Relaxed structures from a DFT study of these cases:
- bulk polar (Pca21) Hf0.5Zr0.5O2; ordered alloy, stress-free
- bulk NiAs-type MoN; stress-free
- a shorted capacitor of polar (Pca21) Hf0.5Zr0.5O2 (001) between N-ended MoN(0001) electrodes; 8 cation planes thick, ordered alloy, NiAs-type MoN strained to fit the film, abrupt single-domain model

They can include metastable forms, forms that only their symmetry keeps from distorting, and reference structures, such as a clean host or a free molecule. Many lattices were held, and may come from another functional. Learned potentials proposed many of the starting structures, and made any amorphous part.

A periodic stack of film and electrode (8 Hf, 12 Mo, 16 N, 32 O and 8 Zr atoms), relaxed in r2SCAN+rVV10 with its third lattice vector free:
76
Lattice="0.0015 5.0351 0 -5.2453 0 0 -0.6269 1.3493 30.0951" pbc="T T T"
O -1.632 0.964 0.723
O -4.268 1.328 1.018
O -1.159 3.533 1.012
O -3.781 3.831 1.142
Hf -5.098 2.622 2.506
Zr -2.529 5.053 2.462
O -0.771 0.991 3.24
O -3.363 1.651 3.299
O -1.467 3.654 3.662
O -4.103 4.038 3.696
Hf -0.207 5.028 5.019
Zr -2.817 2.678 5.051
O -1.953 0.966 5.721
O -4.598 1.688 5.724
O -1.242 3.65 6.254
O -3.893 4.065 6.263
Hf -5.106 2.691 7.552
Zr -2.48 5.037 7.566
O -0.704 0.979 8.236
O -3.334 1.736 8.191
O -1.403 3.648 8.797
O -4.051 4.068 8.809
Zr -2.821 2.673 10.078
Hf -5.45 5.016 10.084
O -2 0.914 10.681
O -4.603 1.706 10.73
O -1.262 3.617 11.335
O -3.911 4.052 11.345
Hf -5.084 2.69 12.605
Zr -2.479 5.02 12.593
O -0.652 0.902 13.105
O -3.307 1.738 13.224
O -1.377 3.625 13.88
O -3.992 4.075 13.88
Hf -5.435 5.083 14.992
Zr -2.855 2.698 15.175
O -2.008 0.873 15.494
O -4.816 1.918 15.52
O -4.003 4.316 16.449
O -1.26 3.791 16.457
O -3.133 2.091 17.284
Hf -5.033 2.852 17.549
Zr -2.488 5.232 17.458
O -5.603 0.869 18.04
N -5.381 0.948 19.417
N -4.015 3.521 19.376
N -1.374 3.496 19.352
N -2.698 0.942 19.477
Mo -5.333 2.639 20.69
Mo -2.702 2.625 20.654
Mo -4.022 5.132 20.703
Mo -1.404 5.119 20.74
N -4.013 3.473 22.094
N -1.4 3.458 22.099
N -5.331 5.996 22.119
N -2.716 6.008 22.119
Mo -5.329 2.607 23.599
Mo -2.705 2.597 23.599
Mo -4.015 5.101 23.597
Mo -1.4 5.088 23.612
N -4.001 1.716 25.095
N -1.395 1.696 25.091
N -5.343 4.236 25.106
N -2.701 4.213 25.105
Mo -5.338 2.558 26.481
Mo -2.674 2.569 26.531
Mo -4.008 5.075 26.481
Mo -1.421 5.092 26.533
N -4.006 1.705 27.735
N -5.342 4.237 27.752
N -1.339 1.699 27.869
N -2.753 4.224 27.865
O -4.029 1.744 29.066
O -5.338 4.303 29.092
Zr -3.381 3.792 30.056
Hf -0.661 6.298 30.061
